Relaxed structures from a DFT study of interstitial O in a stack of amorphous Al2O3 between TiN(001) electrodes

They can include metastable forms and reference structures, such as a clean host or a free molecule. Learned potentials proposed many of the starting structures, and made any amorphous part.

A periodic cell (Al68N65O103Ti65), relaxed in r2SCAN:
301
Lattice="10.79 0 0 0 10.79 0 0.0712 -0.8978 25.9764" pbc="T T T"
N 6.676 0.222 0.024
Ti 8.691 0.61 0.049
N 8.286 2.726 0.006
Ti 10.289 3.121 -0.002
Ti 1.205 5.685 0.014
Ti 9.507 7.313 0.038
N 0.836 7.698 0.001
N 9.122 9.343 0.015
Ti 2.087 1.437 0.054
Ti 5.501 6.504 0.053
N 7.476 6.908 0.067
Ti 2.896 8.152 0.082
Ti 7.122 8.987 0.117
Ti 0.353 9.681 0.088
Ti 4.64 10.626 0.08
Ti 4.146 1.906 2.025
N 6.212 2.318 2.049
Ti 1.664 3.553 2.021
N 3.736 3.973 2.034
Ti 3.332 6.039 1.998
Ti 6.642 0.254 2.123
N 8.725 0.646 2.127
Ti 0.03 1.066 2.07
N 2.096 1.478 2.072
Ti 8.288 2.74 2.096
N 10.374 3.138 2.07
Ti 5.808 4.4 2.073
N 7.873 4.82 2.072
Ti 9.941 5.207 2.06
N 1.251 5.618 2.061
N 5.401 6.469 2.103
Ti 7.458 6.882 2.131
N 9.552 7.28 2.128
Ti 0.863 7.67 2.103
N 2.915 8.109 2.112
Ti 4.985 8.54 2.08
N 7.062 8.959 2.119
Ti 9.157 9.339 2.149
N 0.439 9.746 2.113
Ti 2.503 10.181 2.061
N 4.576 10.617 2.105
N 0.22 0.9 4.035
N 8.085 2.882 4.056
Ti 10.408 3.187 4.132
N 6.669 0.247 4.245
Ti 8.705 0.605 4.165
Ti 2.115 1.475 4.17
N 4.156 1.9 4.194
Ti 6.184 2.317 4.213
N 1.647 3.549 4.194
Ti 3.72 3.991 4.181
N 5.785 4.406 4.192
Ti 7.863 4.83 4.22
N 9.966 5.199 4.202
Ti 1.265 5.638 4.212
N 3.326 6.043 4.194
Ti 5.374 6.479 4.197
N 7.468 6.885 4.242
Ti 9.555 7.284 4.244
N 0.842 7.689 4.245
Ti 2.922 8.095 4.201
N 4.984 8.539 4.201
Ti 0.451 9.739 4.22
N 2.524 10.174 4.2
Ti 4.575 10.6 4.199
Ti 7.055 8.949 4.27
N 9.134 9.376 4.274
O 9.563 1.894 5.255
N 4.558 -0.179 6.314
N 2.065 1.477 6.301
N 6.24 2.32 6.306
Ti 8.277 2.753 6.345
N 3.741 3.978 6.292
Ti 5.795 4.382 6.308
N 7.892 4.795 6.33
Ti 9.996 5.257 6.349
N 1.266 5.646 6.337
N 5.395 6.464 6.312
N 2.906 8.115 6.336
Ti 4.962 8.531 6.328
Ti 2.486 10.2 6.344
Ti 6.621 0.216 6.375
Ti 0.033 1.044 6.375
Ti 4.145 1.917 6.351
Ti 1.691 3.581 6.368
Ti 3.334 6.03 6.383
Ti 7.47 6.884 6.377
N 9.551 7.289 6.375
Ti 0.839 7.704 6.394
N 7.045 8.938 6.355
Ti 9.14 9.331 6.398
N 0.42 9.793 6.351
N 8.599 0.469 6.609
N 10.508 3.331 6.575
Ti 6.275 2.372 8.335
Ti 3.822 3.978 8.339
Ti 5.398 6.458 8.344
Ti 4.48 -0.244 8.357
Ti 2.036 1.442 8.353
N 5.828 4.386 8.447
Ti 7.9 4.772 8.367
Ti 1.235 5.678 8.378
Ti 9.567 7.236 8.407
Ti 2.954 8.185 8.415
Ti 6.964 8.934 8.383
Ti 0.468 9.774 8.404
Ti 8.806 0.722 8.487
N 10.807 1.073 8.502
N 4.156 1.903 8.526
N 8.305 2.741 8.498
Ti 10.31 3.212 8.499
N 1.677 3.598 8.538
N 9.963 5.269 8.458
N 4.975 8.53 8.455
N 2.476 10.206 8.503
N 6.618 0.226 8.577
N 3.365 6.043 8.603
N 7.47 6.869 8.625
N 9.145 9.335 8.633
N 0.828 7.698 8.689
Al 6.551 0.356 10.448
O 4.646 -0.054 10.49
O 2.2 1.616 10.487
Al 4.127 1.914 10.452
O 6.094 2.23 10.504
Al 1.658 3.562 10.457
O 3.554 3.893 10.468
Al 3.551 5.895 10.522
Al 7.207 6.822 10.521
O 7.217 8.798 10.54
O 8.507 0.34 10.628
O 10.618 3.589 10.557
O 7.866 5.008 10.643
O 5.405 6.42 10.645
O 2.825 8.105 10.577
Al 9.136 9.307 10.606
O 0.295 9.616 10.638
Al 0.922 7.788 10.719
O 1.59 5.771 10.764
O 9.679 7.489 10.907
Al 1.231 0.247 11.196
Al 6.829 3.649 11.328
Al 3.776 9.382 11.384
Al 9.365 4.361 11.476
O 10.726 1.138 12.046
O 8.353 2.902 11.953
Al 8.917 1.203 12.14
O 6.621 0.045 12.219
O 2.477 10.299 12.244
O 4.352 1.897 12.262
O 1.684 3.454 12.262
O 3.583 6.016 12.345
Al 6.857 9.002 12.347
O 7.266 7.095 12.396
O 5.054 8.618 12.44
O 5.964 4.586 12.587
Al 1.839 5.883 12.578
Al 5.351 6.453 12.551
O 8.728 9.173 12.56
O 0.974 7.508 12.677
Al 9.171 7.267 12.769
O 9.756 5.457 12.864
Al 3.113 2.781 13.017
Al 0.602 2.302 13.14
Al 5.536 0.955 13.239
O 8.877 0.646 13.859
O 2.05 1.61 13.853
Al 2.673 -0.162 14.107
O 4.494 -0.087 14.141
O 6.406 2.164 14.085
Al 5.713 3.705 14.083
O 1.481 5.039 14.058
O 10.12 2.958 14.166
O 3.917 3.663 14.297
O 5.197 7.003 14.307
Al 1.309 8.285 14.268
O 2.976 8.769 14.359
Al 4.773 8.82 14.391
Al 8.606 9.688 14.364
Al 10.594 4.682 14.492
O 6.783 9.413 14.52
O 9.3 7.971 14.591
O 0.786 9.978 14.666
Al 9.094 1.689 15.281
O 6.264 4.747 15.403
Al 2.617 4.09 15.483
O 9.406 5.458 15.559
Al 4.934 5.954 15.639
O 0.873 7.172 15.558
O 2.674 0.475 15.972
O 3.209 5.673 15.95
O 8.385 -0.118 16.148
O 0.919 3.953 16.051
Al 9.948 7.139 16.126
Al 0.961 0.089 16.153
Al 7.934 4.723 16.194
Al 6.436 10.089 16.246
O 8.114 2.887 16.29
O 4.906 9.079 16.294
O 10.566 1.428 16.366
O 5.801 1.019 16.63
Al 4.012 1.328 16.75
O 3.464 3.052 16.865
Al 1.818 6.258 16.94
O 5.177 6.544 17.248
O 9.862 8.608 17.244
Al 0.347 2.875 17.278
Al 6.812 2.258 17.419
Al 4.197 8.023 17.537
O 7.753 5.726 17.567
O 2.444 7.824 17.641
O 1.058 -0.595 17.798
O 0.182 6.548 17.761
O 7.052 9.433 17.848
Al 8.776 9.89 17.772
O 6.007 3.659 18.125
Al 0.733 8.401 18.109
Al 6.196 5.459 18.221
O 1.932 4.963 18.274
O 3.83 0.735 18.387
O 1.525 2.201 18.407
O 10.063 3.773 18.375
Al 2.846 3.487 18.585
Al 2.085 0.546 18.667
O 7.901 1.487 18.697
Al 0.214 5.275 19.08
O 4.756 8.103 19.205
Al 8.916 2.835 19.349
Al 6.306 8.89 19.361
O 9.271 9.96 19.514
O 5.466 5.509 19.823
O 0.473 8.323 19.869
O 9.64 6.17 20.02
O 5.729 1.907 20.066
O 3.741 3.321 20.094
Al 5.699 3.681 20.148
O 7.753 3.879 20.128
O 5.76 -0.477 20.178
Al 4.323 0.73 20.198
Al 6.987 0.783 20.194
O 7.541 7.984 20.171
Al 9.432 8.011 20.233
O 2.48 0.223 20.269
O 10.014 1.942 20.413
Al 4.502 6.843 20.515
O 0.914 4.47 20.591
O 2.774 6.723 20.682
Al 9.657 0.243 20.926
Al 8.65 5.114 21.039
Al 1.712 8.038 21.131
Al 0.204 3.057 21.477
O 7.985 0.367 21.57
Al 1.657 5.42 21.921
O 5.36 7.562 21.873
O 0.175 0.033 22.016
Al 2.024 0.373 21.962
O 3.991 1.105 21.968
O 1.732 2.313 22.027
Al 3.776 3.093 22.018
O 5.567 3.697 21.976
Al 7.275 7.688 21.966
O 9.162 8.197 21.991
O 9.664 4.09 22.052
O 7.487 5.909 22.053
O 2.385 9.314 22.084
O 0.821 6.944 22.215
O 3.229 4.829 22.437
Al 6.601 4.676 23.051
Al 10.346 7.667 23.21
Al 7.407 -0.208 23.27
O 6.841 8.819 23.332
O 0.955 4.412 23.549
Al 5.071 8.147 23.601
O 2 0.353 23.842
Al 4.42 0.875 23.766
O 6.209 0.967 23.807
O 3.564 2.644 23.829
Al 9.795 4.497 23.827
O 3.305 7.393 23.847
Al 10.731 0.124 23.874
O 10.685 2.014 23.913
Al 1.627 2.65 23.893
Al 3.728 5.629 23.908
O 5.482 5.716 23.927
Al 2.468 9.19 23.887
O 4.301 9.773 23.889
O 8.971 -0.223 24.005
O 7.973 4.05 23.965
O 9.652 6.292 23.991
O 0.513 8.977 23.982
N 3.383 5.167 25.701
N 4.237 0.973 25.813
N 1.729 2.651 25.84
N 10.015 4.296 25.809
N 5.135 7.707 25.794
N 0.078 0.135 25.908
Ti 6.36 1.407 25.927
Ti 3.889 3.056 25.94
N 5.884 3.494 25.903
Ti 7.885 3.872 25.93
N 2.543 9.267 25.877

A periodic cell (Al68N65O102Ti65), relaxed in r2SCAN:
300
Lattice="10.79 0 0 0 10.79 0 0.0712 -0.8978 25.9764" pbc="T T T"
N 6.679 0.22 0.046
N 8.298 2.713 0.029
Ti 10.283 3.108 0.02
Ti 1.21 5.695 0.026
N 0.839 7.701 0.02
N 9.125 9.345 0.037
Ti 8.7 0.616 0.066
Ti 2.072 1.437 0.085
Ti 5.507 6.495 0.063
N 7.485 6.905 0.08
Ti 9.514 7.316 0.05
Ti 2.903 8.157 0.095
Ti 7.124 8.977 0.133
Ti 0.354 9.699 0.119
Ti 4.641 10.628 0.093
Ti 1.664 3.556 2.046
N 3.746 3.971 2.043
Ti 3.336 6.041 2.013
Ti 6.656 0.247 2.149
N 8.732 0.646 2.145
Ti 0.009 1.075 2.109
N 2.082 1.48 2.103
Ti 4.152 1.901 2.059
N 6.235 2.311 2.081
Ti 8.313 2.724 2.135
N 10.382 3.139 2.085
Ti 5.825 4.386 2.099
N 7.892 4.794 2.106
Ti 9.961 5.2 2.088
N 1.256 5.625 2.07
N 5.412 6.46 2.111
N 9.557 7.28 2.139
Ti 0.855 7.689 2.124
N 2.916 8.117 2.122
Ti 4.99 8.54 2.095
N 7.067 8.951 2.131
Ti 2.5 10.189 2.087
N 4.577 10.616 2.113
Ti 7.477 6.864 2.152
Ti 9.149 9.351 2.174
N 0.431 9.772 2.153
N 6.656 0.236 4.246
N 10.799 1.064 4.224
Ti 2.083 1.479 4.19
N 4.163 1.899 4.199
Ti 6.24 2.313 4.227
N 8.314 2.723 4.222
Ti 10.386 3.143 4.203
N 1.671 3.554 4.194
Ti 3.744 3.971 4.193
N 5.82 4.384 4.201
Ti 7.894 4.795 4.234
N 9.973 5.209 4.205
Ti 1.269 5.63 4.211
N 3.33 6.04 4.197
Ti 5.391 6.452 4.205
N 7.485 6.872 4.248
Ti 2.919 8.111 4.209
N 4.994 8.532 4.198
Ti 0.433 9.771 4.241
N 2.501 10.193 4.207
Ti 4.565 10.616 4.207
Ti 8.739 0.653 4.256
Ti 9.564 7.276 4.262
N 0.84 7.696 4.254
Ti 7.068 8.947 4.259
N 9.141 9.361 4.278
N 4.571 -0.181 6.303
Ti 6.655 0.219 6.343
Ti 10.805 1.062 6.346
N 2.085 1.476 6.297
Ti 4.155 1.909 6.327
N 6.239 2.307 6.305
Ti 8.317 2.717 6.327
N 10.393 3.144 6.345
Ti 1.68 3.568 6.334
N 3.743 3.966 6.282
Ti 5.796 4.378 6.3
N 7.901 4.8 6.327
Ti 10.003 5.226 6.319
N 1.262 5.628 6.327
N 5.404 6.456 6.318
N 2.916 8.11 6.327
Ti 4.986 8.527 6.31
N 7.064 8.947 6.337
N 0.426 9.77 6.348
Ti 2.493 10.19 6.33
N 8.73 0.648 6.367
Ti 3.33 6.022 6.374
Ti 7.484 6.89 6.358
N 9.56 7.284 6.37
Ti 0.84 7.686 6.38
Ti 9.142 9.36 6.378
Ti 4.497 -0.238 8.329
Ti 2.015 1.404 8.33
Ti 6.312 2.376 8.325
Ti 3.82 3.954 8.316
Ti 8.816 0.715 8.41
Ti 10.306 3.18 8.424
N 5.836 4.375 8.431
Ti 7.904 4.753 8.351
N 9.969 5.233 8.417
Ti 1.23 5.651 8.37
Ti 5.42 6.456 8.359
Ti 9.561 7.222 8.393
Ti 2.981 8.178 8.393
N 4.99 8.533 8.426
Ti 6.974 8.939 8.358
Ti 0.466 9.774 8.38
N 6.646 0.234 8.526
N 10.804 1.059 8.516
N 4.16 1.893 8.502
N 8.322 2.729 8.499
N 1.664 3.565 8.501
N 2.483 10.193 8.477
N 3.376 6.025 8.595
N 7.477 6.875 8.603
N 9.141 9.343 8.595
N 0.831 7.682 8.699
Al 6.598 0.267 10.421
Al 4.166 1.883 10.431
Al 1.647 3.455 10.418
O 3.54 3.872 10.448
O 4.672 -0.044 10.47
O 2.199 1.584 10.464
O 6.104 2.214 10.475
O 10.62 3.573 10.519
Al 3.603 5.812 10.502
Al 7.356 6.832 10.526
O 2.896 8.174 10.542
O 7.132 8.957 10.525
O 8.538 0.347 10.592
O 7.875 4.979 10.622
O 5.452 6.412 10.619
Al 9.095 9.307 10.578
O 1.605 5.85 10.738
Al 1.117 7.801 10.677
O 0.272 9.533 10.652
O 9.272 7.419 10.832
Al 1.202 0.214 11.174
Al 6.835 3.631 11.309
Al 3.802 9.431 11.386
Al 9.371 4.34 11.452
O 8.358 2.889 11.948
O 10.718 1.119 12.033
Al 8.895 1.183 12.128
O 6.659 0.096 12.227
O 4.354 1.899 12.246
O 1.676 3.442 12.226
O 2.467 10.308 12.23
O 3.598 6.008 12.312
O 7.204 7.129 12.411
O 5.045 8.665 12.448
Al 6.838 9.039 12.358
Al 1.847 5.891 12.546
Al 5.371 6.457 12.519
O 5.973 4.579 12.567
O 0.974 7.526 12.622
O 8.719 9.175 12.554
O 9.732 5.467 12.838
Al 9.086 7.261 12.767
Al 3.109 2.784 12.994
Al 0.595 2.293 13.119
Al 5.54 0.973 13.237
O 2.047 1.62 13.844
O 8.884 0.648 13.859
O 1.473 5.045 14.019
Al 2.666 -0.151 14.099
O 4.487 -0.073 14.13
O 6.397 2.175 14.101
Al 5.71 3.717 14.069
O 10.124 2.965 14.151
Al 1.292 8.292 14.24
O 3.911 3.669 14.274
O 5.175 7.01 14.286
O 2.959 8.779 14.345
Al 4.758 8.826 14.379
Al 8.606 9.695 14.364
Al 10.589 4.694 14.464
O 6.779 9.425 14.509
O 9.275 7.966 14.585
O 0.769 9.982 14.66
Al 9.1 1.705 15.267
O 6.26 4.761 15.389
Al 2.622 4.084 15.47
O 9.402 5.457 15.543
O 0.862 7.171 15.531
Al 4.927 5.966 15.622
O 3.203 5.673 15.932
O 2.667 0.476 15.964
O 0.924 3.968 16.037
O 8.382 -0.126 16.147
Al 0.955 0.089 16.15
Al 9.942 7.139 16.116
Al 7.929 4.726 16.182
Al 6.435 10.087 16.242
O 8.114 2.892 16.283
O 4.901 9.078 16.285
O 10.568 1.438 16.358
O 5.799 1.014 16.633
Al 4.009 1.323 16.746
O 3.465 3.051 16.856
Al 1.811 6.255 16.921
O 5.168 6.542 17.239
O 9.863 8.607 17.238
Al 0.353 2.887 17.267
Al 6.812 2.257 17.412
Al 4.194 8.023 17.533
O 7.748 5.728 17.557
O 2.439 7.822 17.626
O 0.18 6.546 17.749
O 1.056 -0.592 17.798
O 7.049 9.427 17.847
Al 8.773 9.885 17.771
O 6.009 3.658 18.122
Al 0.732 8.4 18.106
Al 6.191 5.458 18.212
O 1.933 4.964 18.269
O 3.825 0.737 18.387
O 1.526 2.207 18.4
O 10.066 3.776 18.37
Al 2.85 3.489 18.581
Al 2.079 0.551 18.671
O 7.901 1.489 18.696
Al 0.218 5.278 19.078
O 4.755 8.101 19.203
Al 8.919 2.837 19.344
Al 6.304 8.89 19.363
O 9.271 9.959 19.516
O 5.468 5.51 19.819
O 0.476 8.321 19.869
O 9.642 6.17 20.021
O 5.729 1.91 20.07
O 3.74 3.322 20.095
O 7.759 3.88 20.131
O 5.758 -0.475 20.177
Al 4.32 0.737 20.202
Al 6.987 0.784 20.195
Al 5.702 3.684 20.15
O 7.54 7.987 20.179
Al 9.433 8.011 20.24
O 2.476 0.235 20.275
O 10.017 1.945 20.412
Al 4.503 6.842 20.517
O 0.917 4.475 20.594
O 2.776 6.727 20.689
Al 9.658 0.246 20.928
Al 8.656 5.114 21.046
Al 1.713 8.041 21.139
Al 0.207 3.06 21.476
O 7.986 0.37 21.573
Al 1.658 5.422 21.93
O 5.359 7.558 21.88
O 0.173 0.039 22.024
Al 2.024 0.378 21.973
O 3.993 1.108 21.979
O 1.731 2.318 22.041
Al 3.78 3.095 22.028
O 5.572 3.699 21.979
Al 7.276 7.686 21.973
O 9.165 8.193 21.999
O 9.67 4.092 22.062
O 7.492 5.906 22.062
O 2.382 9.318 22.095
O 0.823 6.948 22.225
O 3.231 4.831 22.445
Al 6.61 4.668 23.063
Al 10.349 7.669 23.224
Al 7.411 -0.203 23.278
O 6.838 8.826 23.332
O 0.96 4.416 23.567
Al 5.069 8.158 23.603
Al 4.427 0.882 23.783
O 6.215 0.969 23.826
O 3.569 2.645 23.843
Al 9.799 4.49 23.843
Al 10.732 0.129 23.883
O 1.992 0.355 23.857
O 10.686 2.018 23.932
Al 1.628 2.652 23.911
Al 3.733 5.63 23.919
O 5.487 5.7 23.942
O 3.31 7.396 23.858
Al 2.463 9.198 23.9
O 4.298 9.779 23.901
O 8.973 -0.225 24.015
O 7.979 4.043 23.984
O 9.659 6.29 24.008
O 0.512 8.981 24.001
N 3.387 5.166 25.713
N 4.239 0.974 25.832
N 10.025 4.293 25.831
N 5.141 7.708 25.803
N 0.074 0.143 25.933
N 1.736 2.652 25.86
N 5.891 3.487 25.927
N 2.545 9.273 25.896
Ti 6.379 1.406 25.957
Ti 3.903 3.057 25.954
Ti 7.895 3.874 25.963
